Relaxed point defects in La4O5Se (P-3m1)

Each is one defect in a periodic cell, named by the atoms that it adds and removes. Nearby atoms may have rearranged, and its site needn't be the most stable one. Unless it was free, the lattice is the bulk crystal's, which may come from another functional.

Se in place of one La atom (La27O35Se8, charge -1), loosely relaxed in r2SCAN:
70
Lattice="-8.0339 -6.9575 0 -10.0423 3.4788 0 0 0 -13.2381" pbc="T T T"
O -10.161 -3.366 -13.189
O -11.975 -0.006 -13.184
La -12.109 -4.572 -11.752
La -5.949 -1.164 -11.801
La -1.948 -1.186 -11.778
La -14.102 -1.087 -11.775
La -10.13 -1.131 -11.761
La -8.07 2.303 -11.777
Se -8.9 -4.072 -11.311
O -10.151 -5.874 -11.197
O -7.996 -2.327 -11.22
O -15.825 -2.463 -11.145
O -12.128 -2.264 -11.106
O -3.974 -2.275 -11.072
O -10.044 1.136 -11.065
O -6.03 1.166 -11.15
O -8.097 -4.59 -9.507
O -12.094 -4.621 -9.335
O -10.036 -1.156 -9.323
O -6.057 -1.159 -9.346
O -14.074 -1.098 -9.32
O -1.991 -1.132 -9.317
O -8.054 2.293 -9.329
La -16.061 -2.318 -8.848
La -10.095 -5.797 -8.742
La -12.072 -2.296 -8.703
La -8.039 -2.285 -8.692
La -4.02 -2.298 -8.684
La -10.051 1.171 -8.672
La -6.048 1.165 -8.72
Se -8.027 -6.912 -6.645
Se -14.069 -3.467 -6.637
Se -10.033 -3.483 -6.63
Se -6.053 -3.497 -6.646
Se -12.05 -0.009 -6.597
Se -8.036 0.002 -6.605
Se -4.01 0.014 -6.62
La -12.008 -4.652 -4.509
La -8.014 -4.638 -4.487
La -14.061 -1.173 -4.515
La -10.019 -1.181 -4.491
La -6.023 -1.167 -4.53
La -1.984 -1.157 -4.522
La -8.009 2.336 -4.518
O -9.988 -5.8 -3.86
O -12.047 -2.339 -3.897
O -8.012 -2.348 -3.861
O -4.016 -2.331 -3.936
O -10.007 1.151 -3.917
O -5.987 1.177 -3.908
O -16.066 -2.313 -3.843
O -6.047 -1.135 -2.161
O -11.961 -4.679 -2.099
O -14.05 -1.196 -2.105
O -10.012 -1.229 -2.108
O -1.982 -1.143 -2.146
O -7.975 2.344 -2.123
O -7.994 -4.66 -2.03
La -12.047 -2.358 -1.474
La -4.023 -2.295 -1.499
La -9.999 1.147 -1.475
La -5.973 1.169 -1.476
La -9.961 -5.849 -1.388
La -16.048 -2.338 -1.397
La -7.984 -2.328 -1.381
O -13.954 -3.541 -0.103
O -5.72 -3.211 -0.087
O -4.057 -0.065 -0.059
O -10.044 3.113 -0.112
O -8.025 -0.034 -0.033

Se in place of one La atom (La27O35Se8, charge -3), loosely relaxed in r2SCAN:
70
Lattice="-8.0339 -6.9575 0 -10.0423 3.4788 0 0 0 -13.2381" pbc="T T T"
O -12.137 -0.012 -13.168
O -15.796 -2.479 -12.326
La -12.039 -4.571 -11.763
La -14.002 -1.009 -11.775
La -8.092 2.172 -11.8
La -10.109 -1.217 -11.75
La -6.042 -1.186 -11.742
La -1.952 -1.138 -11.74
Se -7.102 -5.199 -11.171
O -10.359 -5.96 -11.055
O -3.994 -2.276 -11.059
O -8.078 -1.96 -11.06
O -10.037 1.108 -11.06
O -6.05 1.164 -11.127
O -12.148 -2.26 -11.035
O -12.102 -4.573 -9.276
O -14.155 -1.167 -9.317
O -10.136 -1.167 -9.276
O -1.973 -1.213 -9.266
O -5.983 -1.139 -9.285
O -8.016 2.379 -9.349
O -8.115 -4.59 -9.079
La -10.062 -5.792 -8.771
La -8.058 -2.302 -8.768
La -12.112 -2.299 -8.656
La -4.021 -2.309 -8.675
La -10.043 1.153 -8.683
La -6.03 1.185 -8.728
La -16.134 -2.288 -8.524
Se -14.081 -3.476 -6.573
Se -10.054 -3.458 -6.597
Se -6.039 -3.438 -6.577
Se -12.066 0.002 -6.578
Se -8.042 0.011 -6.613
Se -4.026 0.014 -6.618
Se -0.03 -0.019 -6.582
La -12.016 -4.641 -4.551
La -8.055 -4.626 -4.508
La -14.088 -1.154 -4.492
La -10.042 -1.179 -4.502
La -2.016 -1.16 -4.534
La -6.061 -1.136 -4.531
La -8.037 2.342 -4.509
O -9.987 -5.823 -3.896
O -16.107 -2.297 -3.924
O -12.074 -2.31 -3.919
O -8.044 -2.339 -3.87
O -4.062 -2.315 -3.927
O -10.026 1.148 -3.919
O -6.023 1.208 -3.929
O -11.951 -4.702 -2.241
O -2.035 -1.168 -2.211
O -6.106 -1.101 -2.208
O -8.056 -4.618 -2.058
O -14.139 -1.172 -2.09
O -10.017 -1.186 -2.125
O -8.029 2.377 -2.119
La -12.065 -2.393 -1.472
La -4.074 -2.253 -1.492
La -10.042 1.153 -1.489
La -5.955 1.201 -1.479
La -10.025 -5.867 -1.404
La -16.134 -2.297 -1.427
La -8.002 -2.325 -1.383
O -13.694 -3.723 -0.187
O -5.864 -3.024 -0.152
O -4.02 -0.003 -0.179
O -10.273 3.075 -0.159
O -10.385 -3.283 -0.007
O -8.067 0.098 -0.037

Se in place of one La atom (La27O35Se8, charge -5), loosely relaxed in r2SCAN:
70
Lattice="-8.0339 -6.9575 0 -10.0423 3.4788 0 0 0 -13.2381" pbc="T T T"
O -14.183 -3.427 -13.22
O -12.017 0.008 -13.164
O -10.262 -3.346 -13.087
O -5.672 -3.275 -13.104
O -9.948 3.1 -13.094
La -12.024 -4.603 -11.865
La -8.025 -4.625 -11.9
La -5.965 -1.204 -11.854
La -10.047 -1.219 -11.816
La -1.888 -1.197 -11.811
La -14.08 -1.095 -11.812
La -8.032 2.354 -11.819
O -10.004 -5.792 -11.234
O -16.088 -2.285 -11.169
O -7.995 -2.339 -11.198
O -6.001 1.15 -11.237
O -12.102 -2.302 -11.136
O -3.921 -2.265 -11.086
O -9.972 1.078 -11.092
O -12.047 -4.645 -9.467
O -8.01 -4.633 -9.354
O -10.035 -1.193 -9.408
O -5.999 -1.15 -9.427
O -14.102 -1.117 -9.382
O -1.92 -1.142 -9.394
O -7.994 2.351 -9.402
La -10 -5.771 -8.776
La -12.066 -2.313 -8.768
La -5.999 1.161 -8.821
La -16.081 -2.286 -8.709
La -8.018 -2.336 -8.748
La -3.984 -2.293 -8.733
La -10 1.147 -8.728
Se -10.102 -3.442 -6.87
Se -3.958 0.053 -6.774
Se -14.059 -3.511 -6.708
Se -6.007 -3.405 -6.662
Se -12.025 -0.003 -6.687
Se -7.966 -0.001 -6.743
Se -10.044 3.468 -6.694
La -11.961 -4.632 -4.562
La -9.955 -1.28 -4.584
La -14.107 -1.21 -4.572
La -1.995 -1.162 -4.551
La -8.065 2.294 -4.555
La -5.818 -1.022 -4.528
O -3.91 -2.442 -3.938
O -12.103 -2.293 -3.915
O -10.062 1.113 -3.934
O -6.036 1.286 -3.926
Se -9.062 -4.254 -3.753
O -15.788 -2.531 -3.794
O -7.892 -1.283 -3.722
O -3.342 0.368 -3.555
O -8.018 2.242 -2.079
O -10.087 -1.21 -2.042
O -5.858 -1.204 -2.049
O -1.817 -1.198 -2.03
O -14.056 -1.119 -2.047
O -12.139 -4.553 -1.884
La -8.005 -2.301 -1.621
La -10.153 -5.845 -1.532
La -16.001 -2.385 -1.512
La -12.051 -2.294 -1.505
La -3.896 -2.29 -1.512
La -9.955 1.078 -1.5
La -6.001 1.106 -1.541
O -7.908 -4.695 -0.977
O -7.981 -0.111 -0.092
O -3.931 -0.007 -0.042

Se in place of one La atom (La27O35Se8, charge -2, atomic moments summing to 0.8 μB), loosely relaxed in r2SCAN:
70
Lattice="-8.0339 -6.9575 0 -10.0423 3.4788 0 0 0 -13.2381" pbc="T T T"
O -11.977 0.025 -13.201
La -12.111 -4.57 -11.768
La -10.127 -1.151 -11.768
La -5.948 -1.18 -11.801
La -1.916 -1.186 -11.789
La -14.115 -1.072 -11.755
La -8.064 2.322 -11.761
Se -8.91 -4.089 -11.391
O -10.13 -5.856 -11.271
O -8.001 -2.281 -11.249
O -15.786 -2.474 -11.087
O -12.132 -2.265 -11.121
O -3.941 -2.247 -11.07
O -10.04 1.11 -11.066
O -6.023 1.159 -11.149
O -12.074 -4.628 -9.351
O -10.042 -1.178 -9.336
O -6.031 -1.179 -9.349
O -14.022 -1.069 -9.3
O -1.943 -1.112 -9.336
O -8.042 2.25 -9.31
O -7.937 -4.685 -8.988
La -9.995 -5.758 -8.756
La -16.017 -2.333 -8.751
La -8.023 -2.376 -8.728
La -12.046 -2.309 -8.709
La -3.984 -2.277 -8.688
La -10.029 1.148 -8.671
La -6.029 1.144 -8.725
Se -14.043 -3.484 -6.623
Se -10.043 -3.47 -6.609
Se -5.993 -3.465 -6.594
Se -12.045 0.001 -6.595
Se -8.017 -0.045 -6.619
Se -3.99 0.014 -6.63
Se -10.029 3.466 -6.59
La -12.033 -4.646 -4.532
La -8.021 -4.639 -4.494
La -14.074 -1.163 -4.512
La -10.034 -1.177 -4.512
La -6.024 -1.173 -4.526
La -1.986 -1.142 -4.503
La -8.021 2.319 -4.533
O -10.006 -5.774 -3.855
O -16.082 -2.323 -3.853
O -12.066 -2.326 -3.921
O -8.03 -2.347 -3.861
O -4.002 -2.315 -3.918
O -10.026 1.155 -3.922
O -6.012 1.151 -3.924
O -12.036 -4.696 -2.161
O -10.022 -1.191 -2.15
O -6.067 -1.161 -2.155
O -7.992 2.341 -2.153
O -14.111 -1.166 -2.116
O -1.985 -1.104 -2.118
O -8.011 -4.651 -2.032
La -12.085 -2.346 -1.507
La -4.023 -2.281 -1.485
La -10.006 1.156 -1.479
La -6.013 1.154 -1.483
La -10.033 -5.773 -1.398
La -16.076 -2.358 -1.4
La -8.046 -2.311 -1.401
O -10.375 -3.338 -0.22
O -14.01 -3.551 -0.12
O -8.044 -0.039 -0.08
O -4.089 -0.017 -0.087
O -9.959 3.092 -0.073
O -5.672 -3.204 -0.025

Se in place of one La atom (La27O35Se8, charge -4, atomic moments summing to 0.7 μB), loosely relaxed in r2SCAN:
70
Lattice="-8.0339 -6.9575 0 -10.0423 3.4788 0 0 0 -13.2381" pbc="T T T"
O -14.172 -3.403 -13.228
O -12.013 -0.003 -13.178
O -10.276 -3.347 -13.069
O -5.738 -3.308 -13.11
O -9.944 3.154 -13.076
La -8.025 -4.627 -11.944
La -5.975 -1.209 -11.851
La -12.008 -4.596 -11.841
La -10.051 -1.237 -11.797
La -1.882 -1.194 -11.811
La -14.082 -1.1 -11.804
La -8.026 2.368 -11.813
O -9.99 -5.791 -11.229
O -16.092 -2.274 -11.168
O -7.994 -2.348 -11.199
O -5.99 1.153 -11.234
O -12.103 -2.301 -11.1
O -3.929 -2.268 -11.104
O -9.963 1.065 -11.099
O -12.012 -4.636 -9.426
O -8.018 -4.625 -9.371
O -10.027 -1.238 -9.367
O -6.002 -1.157 -9.428
O -14.069 -1.134 -9.368
O -1.913 -1.148 -9.401
O -7.985 2.351 -9.405
La -9.98 -5.795 -8.779
La -5.994 1.159 -8.808
La -16.08 -2.285 -8.71
La -12.059 -2.322 -8.734
La -7.99 -2.339 -8.74
La -3.975 -2.296 -8.734
La -9.986 1.137 -8.725
Se -3.954 0.057 -6.771
Se -14.047 -3.509 -6.697
Se -10.022 -3.509 -6.67
Se -5.985 -3.409 -6.676
Se -12.017 -0.007 -6.683
Se -7.965 0.003 -6.734
Se -10.038 3.447 -6.718
La -14.107 -1.195 -4.572
La -9.978 -1.217 -4.554
La -2.003 -1.138 -4.558
La -8.08 2.311 -4.558
La -12.035 -4.627 -4.523
La -5.823 -1.025 -4.534
Se -8.95 -4.391 -3.97
O -3.908 -2.429 -3.935
O -12.097 -2.281 -3.903
O -10.068 1.127 -3.917
O -6.07 1.281 -3.911
O -15.777 -2.529 -3.787
O -7.896 -1.359 -3.739
O -3.372 0.368 -3.543
O -10.086 -1.215 -2.059
O -8.031 2.254 -2.059
O -5.861 -1.181 -2.044
O -1.823 -1.193 -2.024
O -14.073 -1.104 -2.048
O -12.134 -4.521 -1.944
La -10.203 -5.859 -1.555
La -7.993 -2.253 -1.621
La -16.018 -2.369 -1.522
La -12.082 -2.266 -1.488
La -3.905 -2.283 -1.512
La -9.963 1.086 -1.48
La -6.011 1.128 -1.526
O -8.009 -4.669 -1.142
O -7.97 -0.137 -0.118
O -3.9 0.026 -0.067

La in place of one O atom (La29O34Se7, charge +1, atomic moments summing to 1 μB), relaxed in r2SCAN:
70
Lattice="-8.0339 -6.9575 0 -10.0423 3.4788 0 0 0 -13.2381" pbc="T T T"
O -12.049 0 -13.219
La -2.017 -1.189 -11.856
La -14.029 -1.149 -11.856
La -10.068 -1.135 -11.857
La -12.083 -4.608 -11.846
La -8.032 -4.639 -11.79
La -5.985 -1.145 -11.848
La -8.041 2.278 -11.848
O -10.073 -5.808 -11.219
O -16.041 -2.342 -11.221
O -12.025 -2.318 -11.201
O -8.028 -2.285 -11.22
O -4.03 -2.34 -11.203
O -10.055 1.186 -11.202
O -6.024 1.16 -11.223
O -12.131 -4.63 -9.425
O -13.965 -1.202 -9.436
O -2.096 -1.217 -9.434
O -10.051 -1.054 -9.438
O -5.982 -1.09 -9.426
O -8 2.248 -9.428
La -10.296 -5.936 -8.877
La -15.817 -2.471 -8.879
La -8.029 -2.029 -8.881
La -4.054 -2.382 -8.771
La -11.979 -2.313 -8.77
La -10.083 1.225 -8.774
La -6.026 1.16 -8.722
La -8.027 -4.636 -7.599
Se -14.029 -3.484 -6.606
Se -12.055 0.004 -6.635
Se -8.045 0.028 -6.609
Se -4.039 -0.022 -6.609
Se -10.208 -3.38 -6.517
Se -5.845 -3.39 -6.509
Se -10.046 3.287 -6.509
La -12.06 -4.661 -4.473
La -14.029 -1.184 -4.476
La -2.048 -1.178 -4.478
La -10.044 -1.119 -4.481
La -6.044 -1.14 -4.475
La -8.012 2.322 -4.473
La -8.035 -4.64 -4.299
O -12.033 -2.329 -3.851
O -4.036 -2.331 -3.85
O -10.037 -5.808 -3.825
O -16.063 -2.313 -3.823
O -8.046 -2.319 -3.829
O -10.043 1.18 -3.85
O -6.024 1.159 -3.843
O -12.048 -4.651 -2.058
O -14.039 -1.169 -2.057
O -6.036 -1.157 -2.061
O -2.025 -1.173 -2.059
O -10.044 -1.14 -2.061
O -8.024 2.325 -2.057
O -8.033 -4.639 -2.019
La -12.032 -2.332 -1.46
La -4.034 -2.328 -1.459
La -10.038 1.177 -1.46
La -10.055 -5.819 -1.402
La -16.041 -2.325 -1.402
La -8.041 -2.297 -1.404
La -6.022 1.158 -1.438
O -8.045 -6.951 -0.013
O -14.036 -3.476 -0.024
O -10.031 -3.472 -0.012
O -6.026 -3.492 -0.014
O -8.046 0.016 -0.025
O -4.025 -0.022 -0.025

La in place of one O atom (La29O34Se7, charge +3), loosely relaxed in r2SCAN:
70
Lattice="-8.0339 -6.9575 0 -10.0423 3.4788 0 0 0 -13.2381" pbc="T T T"
O -13.925 -3.62 -13.192
O -4.204 -0.034 -13.171
O -7.994 0.178 -13.174
O -12.057 0.017 -12.933
La -8.021 -4.636 -11.875
La -2.113 -1.272 -11.696
La -13.911 -1.166 -11.703
La -10.105 -1.002 -11.697
La -12.138 -4.686 -11.633
La -6.02 -1.084 -11.641
La -7.968 2.264 -11.628
O -10.074 -5.821 -11.304
O -16.016 -2.341 -11.31
O -8.062 -2.269 -11.306
O -11.966 -2.382 -11.161
O -4.113 -2.358 -11.131
O -10.04 1.272 -11.136
O -6.032 1.153 -10.982
O -8.029 -4.637 -9.422
O -14.024 -1.172 -9.372
O -2.051 -1.174 -9.365
O -10.059 -1.115 -9.372
O -12.061 -4.662 -9.301
O -6.049 -1.147 -9.3
O -8.021 2.328 -9.293
La -10.023 -5.798 -8.746
La -16.074 -2.299 -8.74
La -12.059 -2.312 -8.658
La -8.053 -2.332 -8.744
La -4.016 -2.318 -8.646
La -10.05 1.157 -8.648
La -6.029 1.155 -8.534
Se -10.155 -3.395 -6.707
Se -5.918 -3.421 -6.695
Se -10.048 3.347 -6.698
Se -8.062 -0.045 -6.552
Se -14.085 -3.438 -6.546
Se -12.052 -0.004 -6.536
Se -3.968 0.004 -6.547
La -8.061 -4.642 -5.238
La -12.007 -4.639 -4.504
La -14.086 -1.178 -4.458
La -10.021 -1.169 -4.458
La -6.063 -1.198 -4.504
La -2.011 -1.142 -4.457
La -8.054 2.363 -4.497
O -5.993 1.14 -3.91
O -4.054 -2.371 -3.835
O -11.981 -2.325 -3.823
O -10.062 1.227 -3.818
O -9.728 -5.679 -3.663
O -8.12 -2.653 -3.664
O -16.318 -2.145 -3.674
La -7.962 -4.639 -2.273
O -12.071 -4.674 -2.095
O -6.045 -1.112 -2.091
O -8.001 2.305 -2.075
O -2.166 -1.258 -1.992
O -13.884 -1.245 -1.969
O -10.059 -0.979 -1.966
La -11.867 -2.402 -1.474
La -4.183 -2.448 -1.476
La -6.019 1.16 -1.514
La -10.077 1.357 -1.47
La -10.456 -6.065 -1.168
La -8.051 -1.813 -1.154
La -15.606 -2.564 -1.138
O -8.057 -6.57 -0.453
O -9.64 -3.693 -0.512
O -6.305 -3.663 -0.392

La in place of one O atom (La29O34Se7, charge +5), loosely relaxed in r2SCAN:
70
Lattice="-8.0339 -6.9575 0 -10.0423 3.4788 0 0 0 -13.2381" pbc="T T T"
O -13.906 -3.62 -13.169
O -4.213 -0.062 -13.164
O -7.991 0.204 -13.166
O -12.053 0.004 -12.936
La -8.034 -4.636 -11.834
La -2.127 -1.299 -11.677
La -13.881 -1.191 -11.68
La -10.105 -0.984 -11.677
La -12.146 -4.679 -11.604
La -6.007 -1.059 -11.605
La -7.956 2.26 -11.604
O -10.067 -5.831 -11.347
O -16.027 -2.324 -11.349
O -8.049 -2.275 -11.348
O -11.95 -2.381 -11.132
O -4.12 -2.377 -11.127
O -10.04 1.279 -11.124
O -6.027 1.16 -10.951
O -8.035 -4.637 -9.379
O -14.023 -1.184 -9.355
O -2.05 -1.178 -9.353
O -10.044 -1.116 -9.354
O -12.047 -4.659 -9.276
O -6.047 -1.155 -9.276
O -8.021 2.336 -9.275
La -10.044 -5.816 -8.761
La -16.052 -2.308 -8.759
La -8.054 -2.309 -8.761
La -12.057 -2.313 -8.64
La -4.01 -2.319 -8.641
La -10.046 1.153 -8.639
La -6.027 1.159 -8.503
Se -10.129 -3.414 -6.689
Se -5.932 -3.43 -6.686
Se -10.05 3.375 -6.691
Se -14.077 -3.433 -6.53
Se -12.045 -0.004 -6.521
Se -8.068 -0.047 -6.536
Se -3.965 -0.015 -6.532
La -8.033 -4.639 -5.252
La -12.01 -4.646 -4.496
La -14.061 -1.178 -4.46
La -10.027 -1.156 -4.456
La -6.053 -1.184 -4.497
La -2.019 -1.156 -4.459
La -8.04 2.35 -4.498
O -6.022 1.16 -3.901
O -4.078 -2.377 -3.827
O -11.971 -2.343 -3.823
O -10.058 1.235 -3.825
O -9.729 -5.686 -3.685
O -8.09 -2.645 -3.686
O -16.32 -2.109 -3.684
La -8.034 -4.639 -2.26
O -12.076 -4.681 -2.089
O -6.044 -1.12 -2.089
O -7.989 2.316 -2.089
O -13.886 -1.259 -1.992
O -2.18 -1.256 -1.997
O -10.043 -0.965 -1.987
La -11.859 -2.396 -1.478
La -4.173 -2.45 -1.48
La -6.025 1.159 -1.496
La -10.078 1.36 -1.48
La -10.504 -6.083 -1.124
La -15.59 -2.578 -1.128
La -8.045 -1.776 -1.128
O -8.056 -6.46 -0.598
O -9.593 -3.713 -0.604
O -6.449 -3.749 -0.595

La in place of one O atom (La29O34Se7, charge -1), loosely relaxed in r2SCAN:
70
Lattice="-8.0339 -6.9575 0 -10.0423 3.4788 0 0 0 -13.2381" pbc="T T T"
La -12.07 -4.611 -11.834
La -14.028 -1.161 -11.836
La -5.987 -1.158 -11.835
La -2.028 -1.184 -11.836
La -10.061 -1.129 -11.839
La -8.046 2.285 -11.836
La -8.033 -4.635 -11.645
O -10.106 -5.832 -11.259
O -16.008 -2.36 -11.263
O -8.034 -2.244 -11.264
O -6.023 1.157 -11.251
O -4.034 -2.354 -11.221
O -12.014 -2.32 -11.222
O -10.064 1.198 -11.217
O -12.165 -4.626 -9.429
O -13.911 -1.221 -9.435
O -2.135 -1.249 -9.432
O -5.953 -1.067 -9.431
O -10.066 -1.001 -9.438
O -7.981 2.216 -9.432
La -10.276 -5.931 -8.84
La -15.83 -2.459 -8.845
La -4.094 -2.421 -8.76
La -11.925 -2.333 -8.762
La -8.042 -2.044 -8.846
La -10.094 1.281 -8.767
La -6.023 1.156 -8.727
La -8.021 -4.629 -7.803
Se -14.015 -3.486 -6.587
Se -12.053 0.003 -6.62
Se -8.046 0.042 -6.582
Se -4.049 -0.033 -6.584
Se -10.183 -3.395 -6.482
Se -5.873 -3.391 -6.472
Se -10.049 3.316 -6.482
La -12.051 -4.66 -4.469
La -14.038 -1.174 -4.473
La -2.034 -1.17 -4.477
La -10.043 -1.133 -4.478
La -6.05 -1.146 -4.468
La -8.018 2.331 -4.47
La -8.033 -4.639 -4.389
O -10.037 -5.81 -3.827
O -16.059 -2.311 -3.824
O -12.042 -2.329 -3.834
O -8.05 -2.318 -3.827
O -4.029 -2.323 -3.834
O -10.041 1.171 -3.837
O -6.024 1.161 -3.83
O -12.041 -4.658 -2.056
O -8.032 -4.638 -2.064
O -14.048 -1.168 -2.054
O -10.043 -1.15 -2.058
O -6.046 -1.161 -2.056
O -2.019 -1.166 -2.059
O -8.024 2.334 -2.057
La -10.025 -5.806 -1.391
La -16.069 -2.306 -1.389
La -12.038 -2.337 -1.445
La -8.047 -2.329 -1.39
La -4.031 -2.323 -1.445
La -10.036 1.176 -1.447
La -6.023 1.158 -1.429
O -14.019 -3.481 -0.046
O -10.048 -3.471 -0.042
O -6.015 -3.478 -0.04
O -12.049 -0.001 -0.004
O -8.058 0.038 -0.045
O -4.036 -0.041 -0.046
O -10.049 3.465 -0.048

La in place of one O atom (La29O34Se7, charge -3, atomic moments summing to 1 μB), loosely relaxed in r2SCAN:
70
Lattice="-8.0339 -6.9575 0 -10.0423 3.4788 0 0 0 -13.2381" pbc="T T T"
O -12.038 -0.02 -13.232
La -12.073 -4.644 -11.803
La -14.01 -1.164 -11.824
La -2.027 -1.197 -11.833
La -10.081 -1.126 -11.811
La -5.995 -1.14 -11.81
La -8.048 2.282 -11.795
La -8.028 -4.625 -11.621
O -10.069 -5.852 -11.293
O -12.024 -2.362 -11.266
O -16.026 -2.324 -11.34
O -8.046 -2.257 -11.334
O -4.029 -2.338 -11.276
O -6.029 1.157 -11.279
O -10.086 1.183 -11.236
O -13.863 -1.086 -9.459
O -12.072 -4.765 -9.431
O -2.107 -1.264 -9.442
O -10.227 -1.088 -9.445
O -5.859 -1.06 -9.442
O -8.101 2.289 -9.432
La -15.745 -2.449 -8.886
La -8.052 -1.927 -8.892
La -10.205 -5.96 -8.816
La -12.03 -2.446 -8.774
La -10.05 1.186 -8.772
La -6.108 1.205 -8.757
La -4.077 -2.384 -8.749
La -7.974 -4.572 -7.823
Se -12.052 -0.017 -6.573
Se -4.049 -0.012 -6.561
Se -14.038 -3.483 -6.515
Se -10.182 -3.394 -6.473
Se -8.039 0.043 -6.512
Se -10.049 3.332 -6.492
Se -5.841 -3.37 -6.44
La -12.051 -4.654 -4.469
La -14.034 -1.172 -4.451
La -2.034 -1.171 -4.472
La -10.041 -1.134 -4.468
La -6.05 -1.136 -4.456
La -8.021 2.341 -4.475
La -8.032 -4.636 -4.401
O -10.028 -5.814 -3.813
O -16.066 -2.293 -3.804
O -12.038 -2.334 -3.811
O -8.046 -2.327 -3.806
O -4.031 -2.317 -3.808
O -10.055 1.175 -3.824
O -6.023 1.166 -3.817
O -12.038 -4.667 -2.064
O -8.035 -4.641 -2.058
O -10.038 -1.155 -2.052
O -8.026 2.342 -2.077
O -14.043 -1.167 -2.038
O -6.053 -1.153 -2.048
O -2.028 -1.169 -2.047
La -10.021 -5.803 -1.376
La -12.03 -2.355 -1.423
La -16.072 -2.306 -1.366
La -8.046 -2.338 -1.367
La -4.048 -2.322 -1.425
La -10.025 1.182 -1.435
La -6.034 1.171 -1.415
O -14.022 -3.501 -0.086
O -10.076 -3.482 -0.094
O -5.999 -3.457 -0.097
O -4.049 -0.027 -0.051
O -8.061 0.073 -0.069
O -10.043 3.417 -0.096

La in place of one O atom (La29O34Se7, charge +2, atomic moments summing to 0.5 μB), relaxed in r2SCAN:
70
Lattice="-8.0339 -6.9575 0 -10.0423 3.4788 0 0 0 -13.2381" pbc="T T T"
O -12.043 -0.003 -13.209
La -8.029 -4.635 -11.854
La -2.002 -1.189 -11.864
La -14.029 -1.145 -11.862
La -10.074 -1.139 -11.865
La -12.088 -4.603 -11.845
La -5.979 -1.144 -11.85
La -8.041 2.273 -11.85
O -10.055 -5.792 -11.192
O -16.059 -2.333 -11.195
O -12.033 -2.315 -11.191
O -8.024 -2.303 -11.197
O -4.019 -2.333 -11.202
O -10.046 1.178 -11.196
O -6.024 1.157 -11.213
O -12.128 -4.629 -9.42
O -13.985 -1.196 -9.436
O -2.076 -1.203 -9.438
O -10.048 -1.062 -9.434
O -5.984 -1.109 -9.424
O -8 2.258 -9.42
La -10.304 -5.936 -8.886
La -15.797 -2.492 -8.882
La -8.038 -1.997 -8.89
La -4.023 -2.369 -8.789
La -11.993 -2.309 -8.776
La -10.082 1.217 -8.778
La -6.021 1.155 -8.72
La -8.032 -4.63 -7.502
Se -14.035 -3.486 -6.614
Se -5.831 -3.38 -6.567
Se -12.053 0.002 -6.642
Se -8.048 0.025 -6.616
Se -4.028 -0.018 -6.624
Se -10.225 -3.383 -6.534
Se -10.051 3.286 -6.522
La -12.068 -4.663 -4.472
La -14.024 -1.185 -4.484
La -2.053 -1.185 -4.481
La -10.045 -1.116 -4.483
La -6.042 -1.139 -4.48
La -8.013 2.319 -4.472
La -8.041 -4.645 -4.242
O -12.034 -2.33 -3.86
O -4.044 -2.336 -3.864
O -10.045 1.182 -3.857
O -6.026 1.153 -3.85
O -10.041 -5.809 -3.822
O -16.068 -2.307 -3.826
O -8.042 -2.326 -3.833
O -12.056 -4.649 -2.06
O -14.034 -1.17 -2.064
O -6.032 -1.156 -2.065
O -2.032 -1.18 -2.063
O -10.044 -1.137 -2.068
O -8.023 2.322 -2.06
O -8.037 -4.642 -1.987
La -12.03 -2.332 -1.465
La -4.036 -2.332 -1.464
La -10.041 1.179 -1.466
La -10.081 -5.833 -1.403
La -16.02 -2.334 -1.406
La -8.041 -2.274 -1.409
La -6.024 1.155 -1.44
O -8.049 -6.947 0.001
O -14.046 -3.471 -0.015
O -10.027 -3.47 0
O -6.031 -3.5 -0.002
O -8.043 0.005 -0.022
O -4.016 -0.012 -0.02

La in place of one O atom (La29O34Se7, charge +4, atomic moments summing to 0.6 μB), loosely relaxed in r2SCAN:
70
Lattice="-8.0339 -6.9575 0 -10.0423 3.4788 0 0 0 -13.2381" pbc="T T T"
O -13.912 -3.616 -13.179
O -4.207 -0.056 -13.172
O -7.993 0.195 -13.173
O -12.052 0.006 -12.935
La -8.034 -4.636 -11.864
La -2.118 -1.287 -11.688
La -13.897 -1.185 -11.693
La -10.099 -0.996 -11.691
La -12.137 -4.678 -11.619
La -6.012 -1.067 -11.621
La -7.962 2.266 -11.619
O -10.072 -5.83 -11.331
O -16.025 -2.328 -11.332
O -8.049 -2.272 -11.33
O -11.954 -2.38 -11.144
O -4.119 -2.372 -11.134
O -10.038 1.277 -11.133
O -6.028 1.16 -10.969
O -8.036 -4.636 -9.405
O -14.026 -1.186 -9.366
O -2.054 -1.177 -9.361
O -10.042 -1.115 -9.365
O -12.049 -4.663 -9.289
O -6.048 -1.15 -9.289
O -8.018 2.336 -9.287
La -10.03 -5.808 -8.741
La -16.071 -2.301 -8.74
La -8.051 -2.324 -8.742
La -12.054 -2.312 -8.648
La -4.015 -2.324 -8.643
La -10.047 1.157 -8.644
La -6.027 1.16 -8.52
Se -10.146 -3.406 -6.695
Se -5.916 -3.423 -6.691
Se -10.049 3.353 -6.693
Se -14.083 -3.436 -6.541
Se -12.048 -0.003 -6.531
Se -8.064 -0.043 -6.544
Se -3.968 -0.006 -6.539
La -8.038 -4.641 -5.254
La -12.005 -4.65 -4.499
La -14.069 -1.179 -4.458
La -10.023 -1.163 -4.458
La -6.061 -1.195 -4.5
La -2.014 -1.145 -4.459
La -8.046 2.362 -4.5
O -6.018 1.156 -3.901
O -4.071 -2.374 -3.825
O -11.975 -2.343 -3.821
O -10.056 1.234 -3.82
O -9.753 -5.7 -3.677
O -8.093 -2.62 -3.674
O -16.291 -2.122 -3.668
La -8.024 -4.64 -2.276
O -12.078 -4.679 -2.089
O -6.043 -1.119 -2.087
O -7.99 2.313 -2.087
O -13.886 -1.252 -1.98
O -2.171 -1.259 -1.988
O -10.048 -0.971 -1.979
La -11.86 -2.398 -1.469
La -4.171 -2.448 -1.473
La -6.024 1.158 -1.5
La -10.074 1.357 -1.471
La -10.48 -6.074 -1.139
La -15.607 -2.564 -1.138
La -8.049 -1.802 -1.136
O -8.053 -6.515 -0.527
O -9.642 -3.688 -0.539
O -6.393 -3.715 -0.52
